Relaxed point defects in Ti3Tc4Nb (I4/mmm)

Each is one defect in a periodic cell, named by the atoms that it adds and removes. Nearby atoms may have rearranged, and its site needn't be the most stable one. Unless it was free, the lattice is the bulk crystal's, which may come from another functional.

One Ti vacancy (Nb6Tc24Ti17), relaxed in r2SCAN:
47
Lattice="6.603 2.201 6.2266 2.201 -6.603 -6.2266 2.201 6.603 -6.2266" pbc="T T T"
Tc 4.381 -0.002 -9.34
Tc 4.386 -2.153 -7.818
Tc 6.57 -0.002 -7.792
Tc 4.392 2.144 -7.821
Nb 4.394 -4.409 -6.215
Ti 6.59 -2.2 -6.211
Nb 4.348 -0.006 -6.246
Nb 8.798 -0.006 -6.211
Ti 6.583 2.19 -6.22
Nb 4.393 4.407 -6.217
Tc 4.382 -2.201 -4.678
Tc 2.191 -0.001 -4.672
Tc 6.597 0.014 -4.661
Tc 4.377 2.198 -4.678
Tc 2.187 -4.423 -4.64
Tc 8.842 2.198 -4.613
Tc 2.187 4.417 -4.641
Tc 6.601 4.393 -4.649
Tc 4.349 6.599 -4.622
Ti 4.411 -4.395 -3.092
Ti 2.187 -2.211 -3.129
Ti 6.598 -2.198 -3.128
Ti 4.387 0.001 -3.1
Ti 8.788 0.031 -3.065
Ti 2.181 2.206 -3.124
Ti 6.586 2.194 -3.13
Ti 4.403 4.387 -3.091
Ti 8.791 4.366 -3.069
Ti 6.599 6.598 -3.124
Tc 4.385 -2.211 -1.559
Tc 8.798 -2.177 -1.55
Tc 6.588 0.007 -1.558
Tc 4.394 2.208 -1.558
Tc 6.589 4.399 -1.553
Tc 8.804 6.572 -1.551
Tc 6.591 -4.412 -1.543
Tc 2.19 -0.002 -1.547
Nb 6.594 -2.205 0.009
Ti 4.41 0.003 0.005
Ti 8.79 0.006 0.002
Nb 6.631 2.206 -0.024
Ti 8.795 4.392 0.003
Tc 6.609 -0.003 1.558
Tc 4.398 2.189 1.567
Tc 6.602 4.402 1.566
Ti 6.59 2.197 3.128
Ti 6.592 2.2 6.214

One Nb vacancy (Nb5Tc24Ti18), relaxed in r2SCAN:
47
Lattice="6.603 2.201 6.2266 2.201 -6.603 -6.2266 2.201 6.603 -6.2266" pbc="T T T"
Ti 4.404 0.023 -9.321
Tc 4.406 -2.169 -7.785
Tc 6.552 0.005 -7.759
Ti 2.238 2.187 -6.25
Nb 4.407 4.379 -6.256
Ti 2.205 -2.186 -6.228
Ti 6.602 -2.186 -6.235
Tc 4.405 0.013 -6.241
Nb 8.81 0.003 -6.22
Ti 6.567 2.181 -6.248
Ti 2.211 6.602 -6.214
Tc 2.212 -4.389 -4.663
Tc 4.4 -2.148 -4.696
Tc 2.227 0.007 -4.689
Tc 6.585 0.009 -4.686
Tc 4.404 2.156 -4.729
Tc 2.223 4.393 -4.668
Tc 6.595 4.388 -4.683
Tc 8.809 2.207 -4.644
Tc 4.398 6.605 -4.648
Ti 4.404 -4.403 -3.094
Ti 2.211 -2.196 -3.14
Ti 6.606 -2.193 -3.144
Ti 4.405 0.005 -3.112
Ti 8.821 0.006 -3.097
Ti 2.207 2.2 -3.147
Ti 6.605 2.207 -3.149
Ti 4.394 4.412 -3.108
Ti 8.81 4.41 -3.098
Ti 6.603 6.603 -3.141
Tc 6.581 -4.407 -1.564
Tc 4.402 -2.202 -1.583
Tc 8.81 -2.193 -1.562
Tc 2.206 -0.007 -1.577
Tc 6.614 0.015 -1.578
Tc 4.399 2.213 -1.589
Tc 6.623 4.408 -1.573
Tc 8.813 6.608 -1.565
Tc 8.864 2.212 -1.53
Nb 6.602 -2.203 -0.003
Ti 4.401 0.002 -0.008
Nb 2.205 2.209 -0.011
Nb 6.603 2.21 -0.007
Tc 6.61 0.004 1.564
Tc 4.386 2.215 1.558
Tc 6.613 4.404 1.557
Ti 6.605 2.206 3.124

One Tc vacancy (Nb6Tc23Ti18), relaxed in r2SCAN:
47
Lattice="6.603 2.201 6.2266 2.201 -6.603 -6.2266 2.201 6.603 -6.2266" pbc="T T T"
Ti 4.402 0.017 -9.376
Tc 4.391 -2.203 -7.781
Tc 6.595 0.006 -7.803
Tc 4.404 2.203 -7.787
Nb 4.371 -4.405 -6.205
Ti 2.203 -2.204 -6.221
Nb 4.405 0 -6.232
Ti 2.202 2.202 -6.222
Ti 6.61 2.208 -6.233
Nb 4.403 4.403 -6.232
Tc 4.41 -2.205 -4.666
Tc 2.204 -0.019 -4.661
Tc 6.603 0 -4.665
Tc 4.402 2.203 -4.664
Tc 8.796 2.208 -4.661
Tc 2.2 4.421 -4.661
Tc 6.618 4.405 -4.666
Tc 4.405 6.604 -4.668
Ti 4.408 -4.401 -3.093
Ti 2.208 -2.217 -3.146
Ti 6.607 -2.203 -3.121
Ti 4.401 -0.004 -3.094
Ti 8.804 0.007 -3.09
Ti 2.2 2.2 -3.125
Ti 6.597 2.205 -3.127
Ti 4.394 4.406 -3.095
Ti 8.797 4.402 -3.083
Ti 6.601 6.602 -3.127
Tc 6.612 -4.393 -1.554
Tc 4.407 -2.208 -1.57
Tc 2.196 -0.002 -1.556
Tc 6.611 -0.008 -1.554
Tc 4.388 2.201 -1.56
Tc 8.811 2.205 -1.571
Tc 6.604 4.401 -1.565
Tc 8.811 6.601 -1.571
Tc 8.804 -2.203 -1.549
Ti 8.8 -4.399 0.002
Nb 6.64 -2.196 0.029
Ti 4.404 0 -0.007
Nb 6.602 2.2 -0.001
Ti 4.399 4.395 -0.005
Nb 6.601 6.602 0
Tc 6.601 -0.001 1.563
Tc 4.388 2.2 1.562
Tc 6.604 4.401 1.569
Ti 6.61 2.193 3.134
